Relaxed structures from a DFT study of a Si dangling bond (backed by two C and one N) near the interface of nitrided SiO2 on 4H-SiC(11-20)

They can include metastable forms and reference structures, such as a clean host or a free molecule. Learned potentials proposed many of the starting structures, and made any amorphous part.

A periodic cell (C136H7N24O120Si214, charge -1), relaxed in HSE06:
501
Lattice="10.6618 10.0772 0 -10.6618 10.0772 0 0.2082 1.0451 27.3764" pbc="T T T"
Si 0.816 2.847 0.403
Si 2.631 10.245 0.623
Si -8.027 10.266 0.611
C -7.907 12.185 0.583
C 2.721 12.207 0.587
Si -0.696 5.386 0.69
Si -4.463 7.816 0.73
Si 6.195 7.813 0.732
C -4.361 9.689 0.722
C 6.298 9.685 0.724
Si -2.652 10.482 0.747
Si 8.011 10.476 0.747
Si 0.949 12.958 0.663
Si -0.709 15.467 0.7
Si 4.584 5.272 0.799
Si 0.936 7.836 0.795
Si -4.401 12.927 0.804
Si 6.266 12.924 0.807
Si 4.592 15.358 0.804
Si 0.938 17.928 0.794
N -4.453 4.598 0.92
N 0.869 4.68 0.861
N -6.031 7.03 0.929
N 4.628 7.03 0.926
N -0.654 7.149 0.916
N -9.652 9.601 0.876
N 1.007 9.605 0.875
N -2.811 12.227 0.934
N 7.84 12.217 0.936
N -4.449 14.679 0.92
N 0.873 14.717 0.874
N -0.646 17.211 0.924
C -1.73 4.665 2.133
C -7.043 9.651 2.143
C 3.619 9.655 2.144
C -1.728 14.743 2.138
Si 0.076 0.259 2.182
C 0.034 2.123 2.16
Si -1.73 2.768 2.18
C 3.577 4.634 2.233
Si -3.492 5.278 2.211
Si 1.804 5.253 2.195
C -3.454 7.169 2.166
C 1.881 7.151 2.238
C 7.208 7.167 2.167
Si 3.646 7.744 2.222
Si -7.014 7.753 2.223
Si -1.678 7.796 2.192
C -1.7 9.701 2.172
C 8.963 9.694 2.169
Si -5.292 10.344 2.216
Si 0.075 10.313 2.188
Si 5.374 10.337 2.217
C 0.039 12.203 2.152
Si -7.101 12.807 2.19
Si 3.581 12.819 2.22
Si -1.753 12.852 2.193
C 3.58 14.715 2.239
Si 1.818 15.349 2.219
Si -3.5 15.358 2.214
C 1.879 17.226 2.236
Si -1.68 17.877 2.196
C -5.315 12.223 2.268
C 5.341 12.219 2.265
Si 0.91 2.741 3.7
Si -0.836 5.275 3.724
Si -4.362 7.796 3.739
Si 6.299 7.794 3.74
C -4.375 9.688 3.74
C 6.287 9.687 3.741
Si -7.945 10.294 3.714
Si -2.595 10.325 3.743
Si 2.717 10.29 3.72
Si 8.072 10.327 3.738
C -7.971 12.188 3.734
C 2.69 12.191 3.741
Si 0.916 12.826 3.734
Si -0.84 15.359 3.734
C 0.934 4.638 3.757
C -4.379 4.658 3.771
Si 4.488 5.265 3.763
C -6.141 7.17 3.779
C -0.829 7.18 3.759
C 4.521 7.169 3.778
Si 0.961 7.786 3.759
C -9.723 9.682 3.751
C 0.937 9.684 3.754
C -2.598 12.226 3.766
C 8.059 12.227 3.76
Si -4.393 12.841 3.771
Si 6.274 12.841 3.773
C -4.378 14.735 3.773
C 0.933 14.718 3.761
Si 4.496 15.349 3.773
C -0.828 17.258 3.762
Si 0.959 17.873 3.762
Si 0.062 0.244 5.284
C 0.052 2.133 5.287
Si -1.718 2.757 5.289
C -1.723 4.649 5.278
C 3.603 4.636 5.296
Si -3.494 5.28 5.293
Si 1.824 5.265 5.281
C -3.484 7.175 5.282
C 1.844 7.166 5.295
C 7.179 7.175 5.283
Si -7.041 7.796 5.295
Si -1.709 7.796 5.287
Si 3.62 7.791 5.293
C -7.048 9.683 5.272
C -1.717 9.686 5.285
C 3.614 9.682 5.272
C 8.946 9.687 5.283
Si -5.27 10.314 5.276
Si 0.059 10.314 5.289
Si 5.394 10.314 5.276
C -5.283 12.208 5.297
C 0.048 12.208 5.286
C 5.378 12.208 5.297
Si -7.068 12.822 5.269
Si -1.724 12.837 5.296
Si 3.599 12.825 5.281
C -1.723 14.726 5.281
C 3.603 14.714 5.299
Si 1.827 15.349 5.29
Si -3.498 15.358 5.295
C 1.844 17.244 5.295
Si -1.71 17.878 5.29
Si 0.939 2.754 6.814
C -4.388 4.647 6.83
C 0.942 4.643 6.826
Si -0.83 5.276 6.813
Si 4.495 5.273 6.823
C -6.155 7.17 6.832
C -0.823 7.171 6.824
C 4.507 7.17 6.832
Si -4.38 7.797 6.812
Si 0.953 7.792 6.82
Si 6.281 7.797 6.812
C -9.714 9.684 6.83
C -4.384 9.685 6.816
C 0.948 9.682 6.831
C 6.278 9.685 6.816
Si -7.94 10.316 6.812
Si -2.608 10.318 6.818
Si 2.722 10.313 6.814
Si 8.056 10.319 6.816
C -7.946 12.207 6.823
C -2.616 12.212 6.833
C 2.714 12.207 6.826
C 8.047 12.212 6.831
Si -4.394 12.836 6.823
Si 0.94 12.832 6.819
Si 6.271 12.836 6.823
C -4.388 14.725 6.831
C 0.941 14.72 6.828
Si -0.831 15.356 6.817
Si 4.498 15.352 6.826
C -0.823 17.25 6.825
Si 0.952 17.874 6.821
C -3.487 7.173 8.345
C 7.175 7.173 8.345
Si -5.275 10.319 8.345
Si 5.388 10.318 8.345
C 0.052 2.131 8.36
Si -1.724 2.755 8.363
C -1.722 4.645 8.355
C 3.607 4.645 8.36
Si -3.495 5.279 8.355
Si 1.831 5.275 8.353
C 1.843 7.17 8.352
Si -7.045 7.797 8.361
Si -1.712 7.795 8.35
Si 3.617 7.796 8.36
C -7.051 9.687 8.358
C -1.716 9.684 8.358
C 3.611 9.686 8.358
C 8.946 9.685 8.357
Si 0.059 10.314 8.368
C -5.283 12.212 8.355
C 0.05 12.207 8.359
C 5.379 12.212 8.355
Si -7.059 12.833 8.359
Si -1.726 12.833 8.365
Si 3.604 12.834 8.362
C -1.723 14.722 8.357
C 3.607 14.723 8.361
Si -3.497 15.357 8.356
Si 1.832 15.353 8.356
C 1.843 17.248 8.353
Si -1.713 17.873 8.351
Si 0.059 20.393 8.367
Si 0.933 2.751 9.895
C -4.388 4.65 9.892
C 0.94 4.641 9.891
Si -0.836 5.272 9.89
Si 4.5 5.279 9.887
C -6.147 7.176 9.899
C -0.818 7.168 9.882
C 4.514 7.176 9.899
Si -4.372 7.799 9.875
Si 0.959 7.792 9.882
Si 6.29 7.799 9.875
C -9.713 9.682 9.919
C -4.382 9.687 9.875
C 0.949 9.682 9.919
C 6.28 9.687 9.875
Si -7.938 10.315 9.9
Si -2.605 10.317 9.891
Si 2.724 10.314 9.9
Si 8.057 10.317 9.891
C -7.95 12.21 9.908
C -2.62 12.211 9.905
C 2.711 12.21 9.909
C 8.042 12.211 9.905
Si -4.396 12.838 9.882
Si 0.933 12.828 9.895
Si 6.267 12.838 9.883
C -4.388 14.727 9.893
C 0.939 14.718 9.891
Si -0.836 15.35 9.891
Si 4.501 15.356 9.888
C -0.818 17.245 9.883
Si 0.959 17.87 9.882
C 0.042 2.126 11.431
C -1.737 4.638 11.435
C 3.62 4.655 11.424
Si -3.509 5.284 11.425
Si 1.835 5.266 11.416
C -3.479 7.18 11.403
C 1.855 7.173 11.403
C 7.183 7.181 11.404
Si -7.027 7.797 11.438
Si -1.693 7.797 11.411
Si 3.635 7.797 11.438
C -7.048 9.694 11.446
C -1.719 9.69 11.432
C 3.614 9.694 11.446
C 8.943 9.69 11.432
Si -5.261 10.322 11.402
Si 5.401 10.322 11.402
C -5.28 12.223 11.413
C 0.041 12.203 11.431
C 5.381 12.223 11.413
Si -7.069 12.84 11.445
Si 3.593 12.84 11.446
C -1.737 14.716 11.436
C 3.62 14.732 11.424
Si 1.835 15.343 11.416
Si -3.509 15.362 11.426
C 1.855 17.25 11.403
Si -1.693 17.875 11.411
Si -1.742 2.744 11.45
Si 0.058 10.306 11.466
Si -1.742 12.821 11.451
Si 0.058 20.384 11.466
Si -0.816 5.282 12.941
C -0.766 7.169 12.939
C -4.364 9.691 12.94
C 6.298 9.691 12.941
Si -0.816 15.36 12.941
C -0.766 17.246 12.939
Si 0.89 2.718 12.994
C 0.931 4.622 12.96
Si 4.482 5.288 12.98
C -6.102 7.17 13.002
C 4.559 7.171 13.003
Si -4.337 7.796 12.956
Si 1.001 7.787 12.953
Si 6.325 7.796 12.957
Si -7.954 10.336 12.989
Si -2.587 10.297 12.996
Si 2.709 10.336 12.988
Si 8.075 10.297 12.996
C -7.997 12.22 13.026
C -2.643 12.202 13.027
C 2.665 12.22 13.026
C 8.019 12.202 13.027
Si -4.412 12.846 12.964
Si 0.89 12.795 12.993
Si 6.25 12.846 12.964
C -4.395 14.737 13.004
C 0.931 14.699 12.96
C 6.267 14.736 13.003
Si 4.482 15.365 12.98
Si 1.001 17.865 12.954
C 0.954 9.676 13.068
C 0.954 19.753 13.069
N 2.019 7.104 14.215
N -5.441 12.218 14.237
N 5.221 12.217 14.238
N 2.02 17.181 14.216
N -0.089 2.003 14.305
N 3.49 4.625 14.292
N -3.33 7.137 14.251
N -1.647 9.576 14.331
N 9.015 9.577 14.331
N -0.089 12.079 14.305
N 3.49 14.701 14.291
N -3.33 17.215 14.251
Si -3.416 5.382 14.445
Si 1.883 5.372 14.386
Si -1.72 7.815 14.41
Si -5.314 10.457 14.353
Si 5.348 10.456 14.354
Si 1.883 15.449 14.386
Si -3.416 15.459 14.445
Si -1.72 17.892 14.411
Si -1.668 2.766 14.516
C -1.661 4.67 14.528
Si -7.07 7.822 14.46
Si 3.591 7.822 14.46
C -7.01 9.687 14.463
C 3.652 9.687 14.463
Si -1.668 12.843 14.516
Si -7.019 12.951 14.451
Si 3.643 12.951 14.45
C -1.661 14.746 14.529
Si -0.062 10.33 14.551
Si -0.062 20.408 14.553
H -7.518 10.042 15.368
H 3.144 10.042 15.368
O -4.322 10.122 15.574
O 6.338 10.118 15.576
O 0.919 5.162 15.704
O -1.015 7.113 15.721
O 0.919 15.239 15.704
O -1.015 17.191 15.722
O -4.198 4.946 15.791
H -2.242 12.352 15.787
H 8.419 12.353 15.786
O -4.197 15.025 15.793
Si -0.679 5.507 15.894
O -6.492 7.328 15.895
O 4.166 7.328 15.896
Si -0.678 15.584 15.894
O -7.512 12.607 15.983
O 3.148 12.607 15.981
O 0.438 9.916 16.077
O 0.435 19.995 16.079
O 4.155 4.685 17.105
O 4.154 14.762 17.105
Si -4.282 10.022 17.154
Si 6.376 10.018 17.157
Si -4.928 15.135 17.208
Si 5.734 15.133 17.207
O -1.114 5.077 17.391
Si -6.037 7.599 17.416
Si 4.621 7.599 17.418
Si -7.327 13.404 17.399
Si 3.335 13.404 17.396
O -1.111 15.155 17.393
O -5.538 9.122 17.608
O 5.116 9.123 17.61
O -2.908 9.345 17.593
O 7.746 9.336 17.602
O -4.836 6.569 17.75
Si 0.528 9.98 17.711
Si 0.526 20.061 17.713
O 5.824 6.571 17.751
O -4.263 11.495 17.761
O 6.398 11.493 17.761
O 0.414 1.451 18.135
O 1.906 3.58 18.075
O 0.413 11.526 18.132
O 1.906 13.657 18.074
O -4.258 14.084 18.226
O 6.402 14.081 18.224
O -8.725 9.42 18.268
O 1.939 9.422 18.269
O 3.414 7.335 18.455
O -6.441 12.593 18.493
O 4.219 12.59 18.49
O 3.418 17.415 18.453
O -0.601 9.17 18.556
O -0.604 19.251 18.557
Si -4.835 12.654 18.699
Si 5.824 12.651 18.697
Si 0.948 2.678 19.018
Si -0.791 5.037 18.972
Si -2.148 9.297 19.01
Si 8.511 9.297 19.015
Si 0.947 12.752 19.014
Si -0.788 15.113 18.973
O 0.431 6.048 19.316
Si -7.924 8.502 19.34
Si 2.734 8.499 19.343
O 0.437 16.119 19.32
O -0.349 3.549 19.415
O -0.348 13.623 19.416
O -2.776 8.035 19.792
O -2.77 18.113 19.805
O -2.049 5.508 19.884
O -2.407 10.601 19.944
O 8.249 10.602 19.945
O -2.045 15.585 19.886
O -6.725 9.303 20.059
O 3.934 9.297 20.065
O -4.355 12.424 20.204
O 6.298 12.422 20.204
O -8.866 12.278 20.3
O 1.796 12.273 20.296
O 1.779 7.898 20.502
O 1.786 17.974 20.501
Si 0.648 6.783 20.746
Si 0.658 16.858 20.747
Si -2.237 6.872 20.76
Si -2.23 16.945 20.767
Si -3.466 11.301 20.958
Si 7.191 11.303 20.96
O -0.772 7.408 21.221
O -0.762 17.475 21.229
O -4.531 10.169 21.44
O 6.127 10.171 21.444
Si -6.112 9.791 21.467
Si 4.549 9.783 21.473
O -6.925 11.131 21.807
O 3.724 11.116 21.82
Si -8.317 11.932 21.767
Si 2.341 11.926 21.762
O 1.009 5.709 21.901
O 1.027 15.786 21.905
O -3.209 6.63 22.014
O -3.197 16.699 22.025
O -2.62 12.062 22.111
O 8.032 12.066 22.113
O -6.364 8.609 22.535
O 4.311 8.6 22.542
O -9.478 11.048 22.478
O 1.169 11.067 22.486
O 2.667 13.244 22.646
O -0.997 4.122 22.665
O -7.997 13.245 22.652
O -0.984 14.2 22.662
O -3.661 14.311 22.948
O 6.988 14.316 22.939
Si -2.356 3.291 23.049
Si -2.344 13.364 23.046
Si 0.172 5.155 23.181
Si 0.178 15.237 23.177
Si -3.83 5.817 23.287
Si -3.821 15.888 23.298
O -5.365 6.332 23.541
O 5.307 6.325 23.552
Si -5.741 7.902 23.844
Si 4.939 7.898 23.852
O -0.486 6.368 23.989
O -0.477 16.448 23.99
O 6.394 8.535 24.073
O -4.295 8.556 24.075
Si -9.645 10.852 24.077
Si 1.016 10.857 24.083
Si 2.323 3.397 24.225
O 1.212 4.547 24.232
Si 2.323 13.477 24.21
O 1.212 14.628 24.244
O 10.124 10.759 24.431
O -8.792 9.579 24.546
O 1.906 9.607 24.536
O -0.531 10.737 24.45
O -2.089 12.863 24.567
O 8.54 12.869 24.573
O -2.979 6.007 24.655
O -2.963 16.075 24.665
O -8.992 12.126 24.815
O 1.642 12.151 24.826
O -1.794 8.273 25.028
O -3.109 10.532 25.022
O 7.558 10.527 25.01
Si -1.573 6.676 25.125
O -6.688 8.226 25.124
O 4 8.245 25.133
O -7.051 13.825 25.111
O 3.598 13.828 25.116
Si -1.56 16.748 25.131
O -1.776 18.344 25.061
Si -3.244 8.944 25.208
Si 7.432 8.944 25.214
Si -1.778 11.416 25.206
Si 8.883 11.427 25.206
Si -7.836 9.176 25.784
Si 2.844 9.188 25.784
O -1.162 6.175 26.597
O -3.756 8.413 26.635
O 6.91 8.414 26.638
O -7.282 10.479 26.627
O 3.387 10.503 26.628
Si 4.043 14.07 26.649
O -1.119 16.213 26.592
Si -6.619 14.049 26.655
O 1.885 8.389 26.806
O -1.508 11.408 26.79
O 9.142 11.38 26.788
O -5.046 13.556 26.841
H 0.418 13.694 26.802
O 1.878 18.441 26.814
O 4.126 5.606 26.866
O 5.59 13.548 26.856
O 4.114 15.695 26.872
H -4.692 11.083 27.21
H 5.968 11.077 27.21
